Relaxed crystal structures

YBiTe3 (R-3m), relaxed in r2SCAN+rVV10:
{"group": "R-3m", "cell": {"a": 4.383, "c": 63.151}, "sites": [["Y", "6c", 0, 0, 0.4488], ["Bi", "6c", 0, 0, 0.051], ["Te", "6c", 0, 0, 0.3576], ["Te", "6c", 0, 0, 0.7508], ["Te", "6c", 0, 0, 0.1402]]}

LaBiOTe2 (R-3m), relaxed in r2SCAN+rVV10:
{"group": "R-3m", "cell": {"a": 4.246, "c": 55.096}, "sites": [["La", "6c", 0, 0, 0.6932], ["Bi", "6c", 0, 0, 0.4392], ["Te", "6c", 0, 0, 0.0676], ["Te", "6c", 0, 0, 0.8047], ["O", "6c", 0, 0, 0.349]]}

AcBiOTe2 (R-3m), relaxed in r2SCAN+rVV10:
{"group": "R-3m", "cell": {"a": 4.324, "c": 55.547}, "sites": [["Ac", "6c", 0, 0, 0.6946], ["Bi", "6c", 0, 0, 0.4409], ["Te", "6c", 0, 0, 0.0702], ["Te", "6c", 0, 0, 0.8055], ["O", "6c", 0, 0, 0.3497]]}

Y4Bi2Te3 (R-3m), relaxed in r2SCAN+rVV10:
{"group": "R-3m", "cell": {"a": 4.426, "c": 53.428}, "sites": [["Y", "6c", 0, 0, 0.703], ["Y", "6c", 0, 0, 0.1058], ["Bi", "6c", 0, 0, 0.4011], ["Te", "3a", 0, 0, 0], ["Te", "6c", 0, 0, 0.8011]]}

Y2Bi2Te5Se (R-3m), relaxed in r2SCAN+rVV10:
{"group": "R-3m", "cell": {"a": 4.311, "c": 62.694}, "sites": [["Y", "6c", 0, 0, 0.8049], ["Bi", "6c", 0, 0, 0.6998], ["Te", "3a", 0, 0, 0], ["Se", "3b", 0, 0, 0.5], ["Te", "6c", 0, 0, 0.3944], ["Te", "6c", 0, 0, 0.1124]]}

LaBiTe3 (R-3m), relaxed in r2SCAN+rVV10:
{"group": "R-3m", "cell": {"a": 4.512, "c": 63.492}, "sites": [["La", "6c", 0, 0, 0.8001], ["Bi", "6c", 0, 0, 0.6981], ["Te", "3a", 0, 0, 0], ["Te", "3b", 0, 0, 0.5], ["Te", "6c", 0, 0, 0.3907], ["Te", "6c", 0, 0, 0.1071]]}

YBiTe3 (R-3m), relaxed in r2SCAN:
{"group": "R-3m", "cell": {"a": 4.404, "c": 65.023}, "sites": [["Y", "6c", 0, 0, 0.8025], ["Bi", "6c", 0, 0, 0.6984], ["Te", "3a", 0, 0, 0], ["Te", "3b", 0, 0, 0.5], ["Te", "6c", 0, 0, 0.3913], ["Te", "6c", 0, 0, 0.1118]]}
